Relaxed structures: amorphous Sn69In19W12 oxide

A learned potential made each cell by melting and quenching, and DFT then relaxed it at 0 K.

A cell of the glass, with its volume free (In6O67Sn23W4), relaxed in r2SCAN+rVV10:
100
Lattice="10.8475 0 0 0 10.8475 0 0 0 10.8475" pbc="T T T"
Sn 6.305 8.919 0.124
W 5.878 1.42 0.271
O 4.356 8.397 0.341
O 1.141 1.024 0.617
Sn 10.046 3.667 0.77
O 2.699 4.59 0.795
Sn 9.587 8.656 0.905
O 6.782 7.14 1.044
O 4.902 2.598 1.22
O 5.443 10.555 1.251
O 9.798 1.775 1.437
Sn 4.585 4.606 1.436
O 7.843 9.508 1.464
O 0.293 5.244 1.56
Sn 3.523 9.885 1.559
O 7.2 1.448 1.774
Sn 2.036 6.392 1.853
O 0.121 9.702 2.066
W 0.367 0.909 2.229
O 8.881 4.238 2.31
O 3.963 6.355 2.315
O 9.292 7.332 2.36
O 2.502 8.401 2.526
O 2.529 0.41 2.615
O 6.065 4.582 2.806
O 0.855 2.452 3.077
In 7.274 7.172 3.068
Sn 7.421 10.699 3.074
In 7.417 3.045 3.291
Sn 10.027 5.657 3.298
O 0.827 6.911 3.439
O 9.384 0.393 3.455
O 3.458 4.025 3.48
O 4.557 9.75 3.558
Sn 0.694 8.896 3.885
O 5.612 6.84 4.238
Sn 3.902 7.931 4.184
O 7.459 9.034 4.21
O 0.725 0.193 4.261
O 6.492 1.193 4.276
O 8.361 5.922 4.445
Sn 4.898 4.956 4.533
Sn 3.153 0.139 4.582
O 0.198 4.603 4.638
O 8.934 2.601 4.694
Sn 1.894 3.402 4.654
O 3.101 6.211 4.911
O 2.346 9.179 5.022
W 10.056 1.28 5.109
O 3.282 2.007 5.103
O 10.125 8.592 5.134
O 6.374 3.652 5.283
O 0.552 2.24 5.841
Sn 5.81 1.782 6.075
Sn 8.417 8.525 6.053
O 4.498 0.14 6.286
O 9.279 0.318 6.35
O 4.158 7.858 6.268
O 2.112 4.494 6.371
In 7.744 5.286 6.383
O 4.747 5.133 6.603
O 6.943 7.228 6.566
In 0.072 5.017 6.733
W 3.109 6.206 6.883
O 9.493 6.689 6.942
O 1.528 6.98 7.045
O 6.913 9.81 7.018
O 9.215 3.888 7.07
O 7.257 1.685 7.482
O 4.622 2.409 7.64
Sn 5.585 8.345 7.606
O 9.224 9.123 7.885
Sn 3.76 0.65 8.179
O 1.818 0.842 8.337
O 7.012 4.706 8.316
Sn 8.161 10.816 8.346
O 4.011 7.032 8.477
In 4.984 4.22 8.626
O 2.992 4.866 8.564
Sn 10.38 7.588 8.554
O 4.238 9.584 8.607
Sn 8.355 3.072 8.666
O 0.201 5.676 8.792
O 1.104 8.846 8.819
O 9.426 1.38 9.031
O 6.602 7.826 9.297
Sn 2.945 8.301 9.664
Sn 0.78 10.805 9.742
O 4.42 1.09 10.041
O 6.82 2.465 10.029
Sn 1.621 4.925 9.97
O 6.878 10.64 9.961
O 0.538 3.306 10.22
In 7.375 5.972 10.202
O 8.718 4.301 10.275
O 9.284 7.306 10.27
O 9.941 10.01 10.35
O 5.468 4.98 10.53
O 1.824 6.918 10.726
O 2.352 9.895 10.749

A cell of the glass, with its volume free (In6O67Sn23W4), relaxed in r2SCAN+rVV10:
100
Lattice="10.9483 0 0 0 10.9483 0 0 0 10.9483" pbc="T T T"
In 5.887 4.015 0.086
Sn 0.098 6.025 0.118
Sn 5.301 10.935 0.102
O 2.789 2.768 0.159
Sn 10.571 9.462 0.159
O 3.687 7.525 0.349
O 6.478 6.093 0.474
O 8.692 8.675 0.534
O 5.521 1.943 0.635
O 0.615 7.87 0.841
O 9.592 4.867 0.862
O 1.769 0.557 1.129
O 1.807 5.62 1.207
O 7.332 10.928 1.229
Sn 7.439 1.935 1.351
O 4.511 4.699 1.605
Sn 0.048 1.438 1.906
Sn 2.509 7.41 1.895
O 10.218 10.437 1.888
O 4.585 10.473 1.925
Sn 2.687 3.914 1.997
O 7.037 3.772 2.075
O 0.894 3.163 2.158
O 9.198 2.254 2.323
Sn 8.058 9.333 2.343
Sn 5.981 6.139 2.406
O 6.439 8.134 2.483
Sn 2.9 0.25 2.714
Sn 8.906 4.34 2.726
O 2.205 9.285 2.67
O 3.469 2.236 3.139
O 7.968 6.078 3.208
O 4.142 7.109 3.168
O 1.128 7.084 3.458
O 0.998 0.724 3.627
O 10.631 4.793 3.655
In 0.386 9.043 3.708
In 5.195 9.268 3.703
O 2.526 4.888 3.841
O 9.326 8.571 3.773
O 7.173 10.136 4.042
O 5.749 5.377 4.281
O 3.887 10.875 4.455
O 8.296 3.93 4.694
W 0.808 5.63 4.741
Sn 3.948 5.915 4.897
Sn 3.97 2.076 5.089
O 9.806 10.815 5.115
Sn 7.525 5.698 5.264
O 10.553 2.425 5.367
O 1.239 9.852 5.433
W 0.374 0.862 5.498
O 4.366 8.534 5.53
Sn 8.409 9.36 5.5
O 5.763 1.614 5.638
O 10.596 6.692 5.628
O 2.324 6.709 5.737
O 7.259 7.637 5.702
O 3.947 3.909 5.945
O 2.309 1.246 5.979
O 1.044 4.395 6.084
Sn 3.1 10.026 6.212
In 8.829 3.193 6.559
O 6.5 4.395 6.752
O 4.707 6.223 6.787
O 8.669 5.473 6.977
O 7.235 9.946 7.032
In 5.748 8.328 7.145
O 9.789 8.687 7.089
O 0.162 0.592 7.321
Sn 6.243 0.82 7.433
O 4.606 10.505 7.414
O 7.971 1.716 7.566
W 4.957 4.279 7.641
Sn 9.978 6.744 7.655
Sn 2.78 6.911 7.694
O 2.002 8.884 7.65
O 10.208 3.509 8.087
Sn 1.19 4.097 8.112
O 0.928 6.228 8.114
Sn 0.218 9.772 8.119
O 5.034 2.582 8.184
O 3.072 4.868 8.228
O 1.818 2.197 8.682
O 4.221 7.877 8.661
O 6.943 7.698 8.836
O 5.387 5.135 9.285
O 6.558 0.128 9.414
O 9.516 10.046 9.426
O 10.014 7.146 9.641
Sn 7.659 9.349 9.71
O 1.062 10.263 9.898
O 0.63 4.407 10.047
O 3.55 0.367 10.08
In 9.753 3.259 10.113
Sn 5.305 7.214 10.212
W 2.052 1.373 10.279
O 7.799 2.875 10.547
O 0.038 1.668 10.777
O 5.97 9.04 10.845

A cell of the glass, with its volume free (In6O65Sn22W4), relaxed in r2SCAN+rVV10:
97
Lattice="10.8947 0 0 0 10.8947 0 0 0 10.8947" pbc="T T T"
O 6.321 7.692 0.02
O 9.573 1.239 0.121
Sn 10.617 2.954 0.081
O 0.41 5.04 0.105
Sn 4.476 8.583 0.095
O 6.301 4.751 0.377
O 2.52 9.087 0.448
O 8.862 6.734 0.491
O 4.375 2.632 0.798
O 1.643 2.963 0.985
O 10.858 9.828 1.092
O 2.977 5.824 1.242
Sn 7.068 6.343 1.327
O 7.026 2.423 1.368
In 9.201 8.645 1.395
W 1.275 5.802 1.527
O 0.591 7.457 1.66
O 9.775 3.243 1.863
O 4.927 9.277 1.897
W 1.506 9.383 1.921
Sn 5.657 3.712 2.003
In 8.658 1.383 2.177
O 8.143 10.326 2.233
O 2.32 0.004 2.537
O 7.557 7.803 2.569
O 5.934 5.528 2.887
O 0.881 4.869 3.013
O 2.503 8.276 3.109
Sn 6.62 9.451 3.123
O 10.383 1.33 3.527
O 4.696 2.957 3.533
Sn 10.586 3.348 3.708
O 0.327 9.672 3.71
O 5.366 0.001 3.789
Sn 3.727 9.712 3.816
O 8.972 4.716 3.889
O 9.632 7.306 3.975
O 7.808 1.862 4.219
O 1.579 2.544 4.211
O 3.28 5.432 4.188
O 5.166 8.343 4.375
Sn 0.992 0.539 4.661
In 5.82 1.677 4.831
Sn 3.152 3.567 4.788
Sn 4.85 6.376 4.872
O 7.849 9.653 4.866
Sn 10.032 8.89 5.128
W 9.284 5.914 5.209
O 2.707 10.632 5.23
O 0.084 5.542 5.528
O 6.742 6.664 5.516
O 10.103 2.843 5.684
Sn 8.743 1.292 5.91
O 4.2 2.296 5.946
O 10.193 10.778 5.88
Sn 6.989 8.589 6.31
O 5.162 4.828 6.374
O 8.869 7.617 6.361
O 0.617 8.226 6.359
O 3.569 7.133 6.459
O 6.833 1.204 6.638
O 8.436 4.931 6.561
O 2.52 4.121 6.713
O 1.37 1.46 6.843
O 5.264 9.725 6.779
In 1.676 6.071 6.941
Sn 0.095 2.891 7.537
Sn 6.746 5.475 7.466
Sn 4.258 3.38 7.659
O 9.372 1.627 7.881
O 6.181 7.508 7.913
Sn 4.151 8.376 7.946
O 0.155 4.759 7.989
O 7.71 9.75 8.011
O 2.45 9.535 8.123
Sn 5.903 0.237 8.211
Sn 0.534 8.619 8.307
O 4.156 1.413 8.402
Sn 2.025 0.532 8.479
O 6.073 3.794 8.513
O 1.297 6.901 8.807
O 0.117 10.486 8.91
O 7.844 6.013 9.049
O 9.719 7.857 9.027
Sn 9.031 0.194 9.385
O 0.948 2.314 9.382
O 3.232 3.746 9.426
In 9.966 5.805 9.444
Sn 7.705 8.031 9.407
O 5.028 9.759 9.425
O 7.151 1.127 9.514
O 3.889 7.32 9.592
O 9.197 3.798 9.873
In 7.249 3.137 10.186
O 2.675 0.728 10.416
O 8.36 9.569 10.529
W 2.92 2.499 10.701

A cell of the glass, with its volume free (In6O65Sn22W4), relaxed in r2SCAN+rVV10:
97
Lattice="10.8285 0 0 0 10.8285 0 0 0 10.8285" pbc="T T T"
O 6.569 2.356 0.107
O 8.415 4.216 0.089
O 0.696 8.52 0.222
In 4.344 10.749 0.322
In 3.676 4.006 0.405
Sn 10.451 4.078 0.449
O 1.616 4.512 0.36
Sn 1.562 6.595 0.425
O 3.541 1.882 0.522
O 5.426 7.823 0.469
O 8.803 8.441 0.811
O 3.466 6.281 1.047
O 0.011 2.239 1.079
Sn 6.89 9.148 1.204
O 5.618 4.825 1.274
Sn 1.786 1.283 1.392
O 0.031 10.567 1.524
Sn 7.087 3.579 1.641
O 2.772 10.419 1.81
Sn 9.37 1.037 1.882
Sn 10.7 8.674 2.093
O 5.34 10.134 2.111
Sn 5.055 6.645 2.233
O 0.585 6.809 2.221
O 7.73 10.793 2.221
O 3.13 3.608 2.527
O 10.656 4.425 2.511
O 8.571 2.699 2.606
O 8.142 5.183 2.61
O 6.801 7.631 2.597
O 5.885 2.433 3.012
O 1.368 1.791 3.353
Sn 6.224 0.461 3.636
O 4.087 7.972 3.558
O 1.415 8.784 3.552
Sn 1.453 3.886 3.653
Sn 3.162 9.792 3.733
O 9.822 0.673 3.812
O 9.712 8.238 3.785
W 9.153 4.352 3.873
O 4.898 5.391 3.852
Sn 4.477 3.422 4.053
O 4.357 0.43 4.368
O 1.953 5.696 4.415
Sn 0.579 7.1 4.41
In 7.799 7.809 4.4
O 10.503 3.125 4.637
O 7.053 9.756 4.688
O 7.687 3.985 4.848
O 9.763 5.797 4.801
W 0.322 1.083 5.001
O 2.724 3.231 5.14
O 1.692 10.793 5.052
In 4.179 6.814 5.317
O 7.137 1.393 5.446
O 6.348 6.962 5.584
O 9.912 10.509 5.947
O 5.05 3.355 5.998
O 3.691 8.795 6.179
O 0.679 7.655 6.301
Sn 7.839 10.554 6.348
Sn 6.979 3.14 6.523
O 0.541 1.829 6.661
O 8.378 8.366 6.699
O 1.033 4.556 6.919
O 9.043 3.327 6.974
Sn 3.142 4.036 6.964
O 3.753 5.848 7.019
Sn 10.41 8.977 7.152
O 6.01 10.249 7.341
O 3.467 0.389 7.407
O 6.906 4.939 7.541
Sn 6.972 6.937 7.451
W 4.34 9.695 7.62
W 10.312 4.305 7.753
O 8.5 0.271 8.116
O 9.605 5.897 8.167
O 5.275 7.801 8.156
O 0.75 10.196 8.24
In 1.775 1.268 8.289
O 6.684 2.444 8.387
O 2.891 2.969 8.551
O 9.685 8.716 9.05
O 10.635 3.43 9.282
O 3.861 9.499 9.427
In 6.694 4.297 9.546
O 7.297 6.67 9.474
O 2.411 6.958 9.496
Sn 7.44 1.011 9.61
O 4.725 5.004 9.632
Sn 4.344 7.014 9.764
Sn 9.08 7.149 10.065
Sn 10.77 10.176 10.111
O 1.454 0.664 10.285
O 6.36 10.35 10.406
O 9.134 0.577 10.657
O 10.484 6.011 10.698

A cell of the glass, with its volume free (In6O67Sn23W4), relaxed in r2SCAN+rVV10:
100
Lattice="10.8941 0 0 0 10.8941 0 0 0 10.8941" pbc="T T T"
Sn 8.58 3.078 0.019
O 0.2 9.211 0.022
W 3.664 6.106 0.084
O 2.15 5.183 0.329
O 6.03 9.817 0.413
Sn 5.948 0.985 0.456
O 10.621 3.948 0.529
O 7.898 4.865 0.704
O 4.862 4.932 0.83
O 0.013 0.862 0.95
Sn 2.119 0.687 1.009
O 10.041 6.871 1.168
O 4.142 1.197 1.315
O 4.049 7.345 1.341
O 7.063 7.193 1.457
O 8.942 9.562 1.546
In 0.502 5.434 1.782
O 8.925 2.634 1.932
O 2.032 9.758 1.864
Sn 10.833 8.537 1.969
O 1.907 2.443 2.137
Sn 6.456 5.26 2.055
Sn 7.021 9.069 2.105
O 1.475 7.247 2.348
O 6.664 0.429 2.414
O 6.13 3.261 2.571
Sn 10.834 2.114 2.716
In 3.888 2.647 2.882
Sn 3.086 8.43 2.914
O 4.987 9.192 2.881
Sn 7.643 2.154 3.41
O 0.05 4.117 3.357
O 0.925 0.57 3.636
O 5.968 6.302 3.737
O 4.118 4.404 3.861
O 10.493 8.676 3.856
O 3.903 0.952 4.047
O 9.377 1.305 3.955
O 7.31 8.977 4.092
Sn 5.444 10.64 4.143
O 8.932 6.267 4.182
O 3.315 6.914 4.188
O 8.053 3.7 4.668
In 10.128 10.424 4.701
O 6.635 1.208 4.849
O 2.981 9.525 4.873
Sn 9.857 4.648 4.974
W 4.322 5.723 5.047
Sn 7.407 7.159 5.015
Sn 2.203 0.641 5.213
O 2.465 2.611 5.368
O 6.047 5.473 6.023
O 10.708 3.132 6.05
O 5.559 10.091 6.07
O 0.521 0.116 6.246
O 0.499 5.615 6.178
O 8.627 10.372 6.231
O 3.247 5.055 6.318
O 4.563 7.333 6.354
Sn 1.67 3.78 6.717
In 7.333 3.787 6.659
Sn 3.825 9.192 6.749
Sn 6.91 0.641 6.77
O 8.971 5.203 6.792
O 3.263 0.269 7.04
O 7.284 7.714 6.988
O 9.942 7.732 6.982
O 5.784 2.305 7.126
O 8.298 2.008 7.235
In 10.235 1.428 7.391
W 10.377 6.106 7.759
O 2.064 8.862 7.781
Sn 8.837 9.177 7.801
Sn 5.69 6.534 7.915
O 1.199 2.168 8.104
O 3.455 3.19 8.403
O 6.448 4.664 8.432
O 0.901 4.785 8.433
O 7.193 10.395 8.4
O 4.725 8.666 8.501
Sn 2.937 1.22 8.766
O 10.171 10.49 8.755
Sn 5.344 3.067 8.922
O 0.323 7.379 9.034
O 9.35 5.641 9.178
O 4.134 5.947 9.232
O 9.811 2.549 9.424
O 4.892 1.052 9.512
W 1.45 8.762 9.469
Sn 6.315 9.045 9.551
O 6.537 7.074 9.67
O 8.476 8.766 9.827
Sn 0.744 3.345 9.851
O 2.225 10.54 9.925
O 2.613 7.779 10.308
O 2.218 2.162 10.477
O 6.456 2.852 10.61
In 8.446 6.741 10.743
Sn 9.541 10.571 10.733
O 8.017 0.961 10.822

A cell of the glass, with its volume free (In6O65Sn22W4), relaxed in r2SCAN+rVV10:
97
Lattice="10.9655 0 0 0 10.9655 0 0 0 10.9655" pbc="T T T"
W 0.275 2.232 0.238
O 4.21 8.988 0.627
O 4.162 3.906 0.728
O 9.011 5.612 0.717
O 2.224 7.043 0.719
Sn 0.433 9.771 0.74
O 4.616 0.888 1.015
O 1.864 2.278 1.023
O 10.505 8.045 1.134
O 10.845 0.527 1.479
O 10.145 3.038 1.5
Sn 7.221 5.669 1.697
O 7.276 3.608 1.877
Sn 3.642 2.542 1.989
O 5.988 7.066 2.103
O 1.96 9.514 2.082
Sn 4.062 10.229 2.231
Sn 2.249 7.597 2.728
O 7.722 0.996 2.787
O 3.2 5.918 2.823
In 9.741 1.536 2.939
O 5.991 9.773 2.925
O 3.367 0.857 3.203
O 5.021 3.428 3.325
O 2.486 3.297 3.604
O 7.99 5.711 3.635
O 3.813 8.605 3.567
Sn 6.766 2.593 3.736
Sn 5.712 7.926 3.827
O 9.711 10.021 3.918
O 8.736 3.168 3.97
O 0.71 7.765 4.024
Sn 7.414 10.527 4.194
Sn 3.744 4.769 4.305
In 1.995 1.541 4.627
O 10.915 1.667 4.649
O 5.807 0.963 4.665
O 1.473 10.358 4.698
O 5.377 6.202 4.777
O 10.393 5.116 4.9
W 8.643 4.705 4.992
W 0.03 9.413 5.029
O 7.195 8.7 5.05
O 2.261 5.641 5.428
O 8.226 0.822 5.473
O 6.871 3.721 5.529
Sn 0.542 6.515 5.739
O 9.957 7.835 5.79
O 4.246 4.271 6.212
O 4.546 9.705 6.158
O 7.943 5.834 6.339
Sn 4.843 0.669 6.353
Sn 9.88 1.395 6.374
O 3.035 1.477 6.463
O 1.379 8.239 6.49
O 9.233 3.405 6.561
O 10.459 10.294 6.598
Sn 5.835 5.726 6.688
In 8.315 7.963 6.974
O 4.078 6.815 7.097
Sn 3.308 8.681 7.319
O 0.558 2.205 7.379
Sn 2.818 5.255 7.397
O 0.763 5.441 7.494
In 7.305 2.938 7.756
O 6.533 7.338 7.824
O 2.006 10.211 7.836
O 5.885 1.241 7.899
O 8.801 1.368 8.084
In 10.467 3.982 8.213
O 5.957 4.494 8.218
O 7.858 9.578 8.236
Sn 1.963 1.145 8.325
In 0.493 8.851 8.55
O 9.92 7.363 8.727
O 2.318 7.502 8.804
O 3.167 4.309 9.038
O 4.44 9.163 9.037
O 8.629 4.034 9.126
Sn 6.363 8.665 9.339
Sn 8.583 0.065 9.54
O 3.481 1.509 9.451
O 0.625 0.917 9.88
Sn 5.243 0.988 10.025
Sn 4.924 4.526 10.018
O 6.334 2.641 10.069
O 0.346 3.614 10.076
O 4.492 6.627 10.12
O 10.008 9.734 10.072
O 1.749 9.3 10.309
O 6.683 10.598 10.261
W 3.23 7.887 10.481
Sn 9.34 7.327 10.662
O 9.046 1.639 10.762
O 6.669 5.106 10.814
O 7.477 7.933 10.773
Sn 8.064 3.463 10.952
